Relaxed structures: I4/mcm Ni2B(211) on Pbcn Mo2C(111)

2 cells of Ni2B(211) on 1 of Mo2C(111), with [11-3] along [10-1]; the film is strained by −1.0% and −4.9% in the plane and +3.2% along its normal. The learned potential PET-MAD placed the film on the substrate, for up to three pairs of terminations. DFT then relaxed up to 6 Å on each side of the interface, with the rest of the substrate held and the rest of the film rigid, and the same atoms of each slab alone.

The interface (24 B, 16 C, 32 Mo and 48 Ni atoms), relaxed in r2SCAN+rVV10:
120
Lattice="7.0287 0 0 -3.1709 6.985 0 0 0 36" pbc="T T F"
C 0.022 0.194 6.518
Mo -0.17 2.314 6.508
C -1.489 3.854 6.65
Mo 2.11 0.304 6.683
Mo 5.05 0.101 7.118
C 3.545 1.608 7.262
C 1.997 5.015 7.329
Mo 4.08 5.192 7.285
Mo -0.072 5.028 7.659
Mo 2.075 2.986 7.851
Mo 4.972 2.689 8.361
Mo 0.218 0.824 8.682
Mo 3.099 0.556 9.198
Mo 2.129 5.606 9.474
C 1.654 2.014 9.654
C 0.052 5.465 9.672
Mo -2.04 5.305 9.859
Mo 0.214 3.433 10.24
C 5.165 3.28 10.411
C 3.583 6.79 10.441
Mo 3.092 3.183 10.655
Mo 5.301 1.25 10.932
Mo 1.189 0.937 11.419
Mo 0.185 6.069 11.68
Mo 3.1 5.778 12.21
Mo -1.729 3.822 12.454
C 4.809 0.211 12.714
C 3.213 3.701 12.661
Mo 1.126 3.572 12.882
Mo 3.382 1.687 13.238
C 1.272 1.542 13.426
C -0.287 5.042 13.446
Mo 6.211 1.41 13.733
Mo -1.762 6.465 13.917
Mo 1.18 6.152 14.499
Mo 3.343 4.324 14.667
Mo -0.734 4.009 15.212
Mo 1.466 2.076 15.415
C -2.236 5.474 15.649
C -0.619 1.954 15.777
Mo 4.328 1.786 16.053
Mo 3.342 6.913 16.287
C 2.849 3.288 16.427
Mo -0.765 6.632 16.607
C 1.309 6.761 16.721
Mo 1.413 4.647 17.04
Mo 4.354 4.458 17.357
Mo -0.307 2.628 17.692
Ni 2.357 2.038 17.804
B 4.425 2.203 18.557
B -0.863 5.444 18.63
Ni 3.668 0.247 18.794
Ni 2.689 6.016 18.824
Ni 1.084 0.249 18.941
Ni 3.015 3.668 19.336
Ni -1.597 3.689 19.442
Ni 0.745 4.583 19.495
Ni 5.92 1.248 19.604
B 4.345 5.325 19.67
B 2.332 1.694 19.772
B 0.617 1.516 20.627
B 2.453 5.008 20.728
Ni 4.074 2.011 20.82
Ni -0.986 5.563 20.845
Ni 1.33 6.61 21.1
Ni 3.77 6.635 21.142
Ni 1.793 3.08 21.237
Ni -0.537 3.086 21.302
Ni 2.248 0.715 21.582
Ni 4.184 4.222 21.583
B 5.739 1.2 21.741
B 0.681 4.723 21.693
B 3.999 0.983 22.67
B -1.121 4.487 22.719
Ni 0.449 1.485 22.885
Ni 2.383 5.004 22.851
Ni 2.843 2.578 23.25
Ni 5.2 2.584 23.218
Ni -2.261 6.075 23.227
Ni 0.123 6.1 23.173
Ni 5.651 0.173 23.571
Ni 0.564 3.682 23.573
B 2.129 0.698 23.741
B 4.058 4.191 23.741
B 0.366 0.444 24.723
B 2.295 3.936 24.723
Ni 3.869 0.957 24.886
Ni -1.231 4.449 24.886
Ni -0.785 2.043 25.24
Ni 1.586 2.053 25.216
Ni 1.143 5.536 25.24
Ni 3.515 5.546 25.216
Ni 3.967 3.133 25.587
Ni -1.132 6.625 25.587
B 5.552 0.168 25.726
B 0.452 3.66 25.726
B -1.353 3.409 26.742
B 0.575 6.901 26.742
Ni 0.244 0.41 26.883
Ni 2.172 3.902 26.883
Ni 2.609 1.5 27.246
Ni 4.993 1.513 27.228
Ni -0.107 5.006 27.228
Ni 4.537 4.992 27.246
Ni 0.33 2.586 27.514
Ni 2.259 6.079 27.514
B 3.843 3.123 27.76
B -1.257 6.616 27.76
B 1.963 2.888 28.875
Ni -1.43 3.381 28.886
B 3.892 6.381 28.875
Ni 0.499 6.874 28.886
Ni 1.386 0.982 29.272
Ni 5.993 0.976 29.313
Ni 0.893 4.468 29.313
Ni 3.315 4.474 29.272
Ni 3.674 2.115 29.461
Ni -1.426 5.607 29.461
B 0.245 2.571 29.551
B 2.174 6.063 29.551

The strained slab of I4/mcm Ni2B(211) alone (24 B and 48 Ni atoms), relaxed in r2SCAN+rVV10:
72
Lattice="7.0287 0 0 -3.1709 6.985 0 0 0 24" pbc="T T F"
B 4.158 2.04 6.676
B -0.941 5.532 6.676
Ni 0.739 2.497 6.751
Ni 2.668 5.99 6.751
Ni 1.097 0.148 6.944
Ni 3.519 0.139 6.895
Ni -1.58 3.632 6.895
Ni 3.025 3.64 6.944
Ni 5.837 1.233 7.34
B 2.45 1.731 7.326
Ni 0.737 4.725 7.34
B 4.379 5.223 7.326
B 0.56 1.498 8.466
B 2.489 4.99 8.466
Ni 4.08 2.021 8.698
Ni -1.02 5.514 8.698
Ni -0.589 3.107 8.98
Ni 1.807 3.107 8.961
Ni 1.34 6.599 8.98
Ni 3.736 6.6 8.961
Ni 2.238 0.709 9.327
Ni 4.167 4.201 9.327
B 5.768 1.207 9.486
B 0.668 4.7 9.486
B 3.964 0.955 10.5
B -1.136 4.448 10.5
Ni 0.454 1.49 10.627
Ni 2.382 4.982 10.627
Ni 2.826 2.565 11.004
Ni 5.202 2.576 10.983
Ni -2.274 6.058 11.004
Ni 0.102 6.068 10.983
Ni 5.657 0.168 11.342
Ni 0.557 3.66 11.342
B 2.122 0.68 11.511
B 4.051 4.172 11.511
B 0.359 0.425 12.493
B 2.288 3.918 12.493
Ni 3.862 0.939 12.655
Ni -1.238 4.431 12.655
Ni -0.792 2.025 13.01
Ni 1.579 2.035 12.986
Ni 1.136 5.517 13.01
Ni 3.508 5.527 12.986
Ni 3.96 3.114 13.357
Ni -1.139 6.607 13.357
B 5.545 0.149 13.496
B 0.445 3.641 13.496
B -1.361 3.39 14.512
B 0.568 6.883 14.512
Ni 0.237 0.391 14.653
Ni 2.166 3.884 14.653
Ni 2.602 1.481 15.015
Ni 4.986 1.494 14.998
Ni -0.114 4.987 14.998
Ni 4.531 4.974 15.015
Ni 0.323 2.568 15.284
Ni 2.252 6.06 15.284
B 3.836 3.105 15.53
B -1.264 6.597 15.53
B 1.956 2.87 16.645
B 3.885 6.362 16.645
Ni -1.437 3.363 16.656
Ni 0.492 6.855 16.656
Ni 1.379 0.963 17.042
Ni 3.308 4.456 17.042
Ni 5.986 0.957 17.082
Ni 0.886 4.449 17.082
Ni 3.667 2.096 17.231
Ni -1.433 5.589 17.231
B 0.238 2.552 17.321
B 2.167 6.045 17.321

The interface (24 B, 16 C, 32 Mo and 48 Ni atoms), relaxed in r2SCAN+rVV10:
120
Lattice="7.0287 0 0 -3.1709 6.985 0 0 0 38.4" pbc="T T F"
Mo 4.126 2.591 7.594
Mo -0.145 2.232 8.113
C 0.075 0.135 8.2
C -1.476 3.864 8.215
Mo 2.105 0.344 8.336
Mo 5.081 0.103 8.727
Mo 4.033 5.161 8.918
C 1.956 5.043 8.987
C 3.573 1.562 9.168
Mo -0.087 4.963 9.316
Mo 2.062 3.029 9.527
Mo 5.081 2.704 10.131
Mo 0.227 0.842 10.367
Mo 3.088 0.539 10.913
Mo 2.13 5.603 11.149
C 0.053 5.456 11.349
C 1.654 2.018 11.353
Mo -2.033 5.32 11.547
Mo 0.213 3.439 11.925
C 5.162 3.301 12.145
C 3.578 6.792 12.127
Mo 3.083 3.185 12.355
Mo 5.297 1.244 12.622
Mo 1.189 0.937 13.116
Mo 0.185 6.069 13.377
Mo 3.11 5.783 13.893
Mo -1.707 3.815 14.166
C 4.809 0.219 14.397
C 3.225 3.699 14.358
Mo 1.14 3.558 14.578
Mo 3.385 1.691 14.965
C -0.268 5.04 15.132
C 1.302 1.555 15.159
Mo 6.241 1.41 15.383
Mo -1.739 6.473 15.624
Mo 1.192 6.123 16.164
Mo 3.341 4.383 16.329
Mo -0.712 3.995 16.891
Mo 1.454 2.06 17.214
C -2.214 5.502 17.34
C -0.615 1.938 17.514
Mo 4.332 1.715 17.572
Mo 3.362 6.903 18.124
C 1.297 6.687 18.302
Mo -0.797 6.652 18.395
Mo 1.514 4.531 18.464
C 2.748 2.605 18.808
Mo 4.34 4.101 18.786
Ni -0.594 2.78 19.241
Ni 1.466 1.736 20.12
B -2.399 6.804 20.056
B 2.665 3.456 20.206
Ni 1.083 6.435 20.212
Ni 3.904 1.845 20.391
Ni -1.21 5.122 20.518
Ni 3.295 5.388 20.542
Ni 6.16 0.874 20.817
B 2.513 0.152 20.906
Ni 0.924 4.112 20.925
B 4.484 3.694 21.089
B 4.417 0.488 21.968
B -0.727 3.902 22.079
Ni -2.306 6.894 22.125
Ni 2.778 3.427 22.246
Ni 0.441 2.299 22.472
Ni 5.054 2.342 22.502
Ni -0.029 5.84 22.483
Ni 2.325 5.849 22.562
Ni 2.701 1.231 22.812
Ni 4.631 4.75 22.897
B 6.215 0.743 22.995
B 1.073 4.218 23.033
B 0.974 0.973 23.989
B 2.901 4.487 24.046
Ni 4.481 0.473 24.162
Ni -0.611 3.938 24.189
Ni 1.66 2.848 24.499
Ni 4.033 2.874 24.544
Ni -1.052 6.371 24.524
Ni 3.605 6.367 24.506
Ni -0.709 1.769 24.869
Ni 1.212 5.273 24.873
B 2.816 1.265 25.044
B 4.745 4.758 25.044
B 4.579 1.52 26.025
B -0.52 5.012 26.025
Ni 1.076 1.007 26.188
Ni 3.005 4.499 26.188
Ni 0.631 3.413 26.542
Ni 5.288 3.403 26.519
Ni 0.188 6.895 26.519
Ni 2.559 6.905 26.542
Ni 2.906 2.323 26.89
Ni -2.193 5.816 26.89
B -0.607 1.796 27.029
B 1.322 5.289 27.029
B 1.199 2.047 28.044
B 3.128 5.54 28.044
Ni 4.701 1.554 28.186
Ni -0.398 5.046 28.186
Ni -0.048 0.451 28.53
Ni 2.336 0.464 28.548
Ni 1.881 3.943 28.53
Ni 4.265 3.956 28.548
Ni -0.485 2.87 28.817
Ni 1.444 6.362 28.817
B 3.031 2.333 29.062
B -2.069 5.825 29.062
Ni 1.275 2.075 30.188
B 4.911 2.568 30.178
Ni 3.204 5.567 30.188
B -0.189 6.06 30.178
Ni 3.559 0.982 30.574
Ni 5.981 0.988 30.615
Ni -1.541 4.474 30.574
Ni 0.881 4.481 30.615
Ni 3.2 3.341 30.764
Ni -1.9 6.834 30.764
B -0.4 2.885 30.853
B 1.529 6.378 30.853

The interface (24 B, 16 C, 32 Mo and 48 Ni atoms), relaxed in r2SCAN+rVV10:
120
Lattice="7.0287 0 0 -3.1709 6.985 0 0 0 38.4" pbc="T T F"
Mo 1.798 4.07 7.564
Mo 3.946 2.787 7.85
Mo -0.032 2.372 8.319
C 0.052 0.264 8.447
C -1.506 3.855 8.462
Mo 2.095 0.374 8.61
Mo 5.077 0.156 8.985
Mo 4.085 5.262 9.137
C 1.955 5.098 9.305
C 3.582 1.587 9.406
Mo -0.158 5.016 9.57
Mo 2.105 3.032 9.912
Mo 5.071 2.724 10.39
Mo 0.206 0.863 10.644
Mo 3.1 0.551 11.18
Mo 2.132 5.628 11.383
C 0.054 5.464 11.622
C 1.637 1.989 11.678
Mo -2.032 5.326 11.814
Mo 0.208 3.455 12.213
C 5.16 3.302 12.408
C 3.581 6.793 12.397
Mo 3.09 3.176 12.646
Mo 5.285 1.235 12.879
Mo 1.189 0.937 13.394
Mo 0.192 6.067 13.667
Mo 3.109 5.77 14.153
Mo -1.698 3.805 14.439
C 4.829 0.222 14.65
C 3.236 3.705 14.665
Mo 1.148 3.564 14.87
Mo 3.382 1.673 15.209
C 1.286 1.536 15.424
C -0.267 5.017 15.429
Mo 6.229 1.424 15.675
Mo -1.738 6.438 15.876
Mo 1.197 6.164 16.426
Mo 3.43 4.324 16.667
Mo -0.749 3.997 17.216
Mo 1.444 1.967 17.441
C -2.184 5.442 17.656
C -0.628 1.942 17.822
Mo 4.318 1.747 17.851
Mo 3.411 6.887 18.336
C 2.945 3.211 18.35
C 1.354 6.73 18.539
Mo 1.438 4.55 18.605
Mo -0.757 6.658 18.569
Ni -0.794 2.634 19.653
B 2.814 3.102 19.926
B -2.334 6.576 20.217
Ni 1.461 1.524 20.311
Ni 1.162 6.194 20.378
Ni 3.903 1.519 20.525
Ni -1.14 4.91 20.489
Ni 3.451 5.004 20.494
B 4.649 3.372 20.938
Ni 1.068 3.85 20.948
Ni 6.229 0.545 20.96
B -0.636 6.906 20.994
B -0.655 3.566 21.927
B 4.516 0.194 22.136
Ni 2.922 3.148 22.161
Ni -2.204 6.59 22.254
Ni 0.551 2.033 22.537
Ni 5.175 2.061 22.529
Ni 0.074 5.516 22.52
Ni 2.461 5.546 22.554
Ni 2.804 0.961 22.89
Ni 4.757 4.419 22.885
B 6.325 0.456 23.084
B 1.24 3.926 23.069
B 3.008 4.165 24.016
B 1.083 0.685 24.056
Ni 4.596 0.158 24.215
Ni -0.495 3.651 24.189
Ni 1.78 2.562 24.542
Ni 3.71 6.045 24.541
Ni 4.15 2.576 24.569
Ni -0.946 6.063 24.563
Ni -0.6 1.482 24.911
Ni 1.327 4.967 24.905
B 2.927 0.961 25.074
B 4.856 4.453 25.074
B 4.69 1.215 26.056
B -0.409 4.708 26.056
Ni 1.187 0.702 26.219
Ni 3.116 4.194 26.219
Ni 5.399 3.098 26.549
Ni 0.299 6.591 26.549
Ni 0.742 3.108 26.573
Ni 2.671 6.601 26.573
Ni 3.018 2.018 26.92
Ni -2.082 5.511 26.92
B -0.496 1.492 27.059
B 1.433 4.984 27.059
B 1.31 1.743 28.075
B 3.239 5.235 28.075
Ni 4.812 1.249 28.216
Ni -0.287 4.742 28.216
Ni 0.063 0.146 28.561
Ni 2.447 0.159 28.579
Ni 1.992 3.638 28.561
Ni 4.376 3.652 28.579
Ni -0.373 2.565 28.847
Ni 1.555 6.058 28.847
B 3.142 2.028 29.093
B -1.957 5.521 29.093
Ni 1.386 1.77 30.219
B 5.022 2.263 30.209
Ni 3.315 5.263 30.219
B -0.078 5.755 30.209
Ni 3.67 0.677 30.605
Ni 6.092 0.683 30.646
Ni -1.43 4.17 30.605
Ni 0.992 4.176 30.646
Ni 3.311 3.037 30.794
Ni -1.788 6.529 30.794
B -0.289 2.581 30.884
B 1.64 6.073 30.884
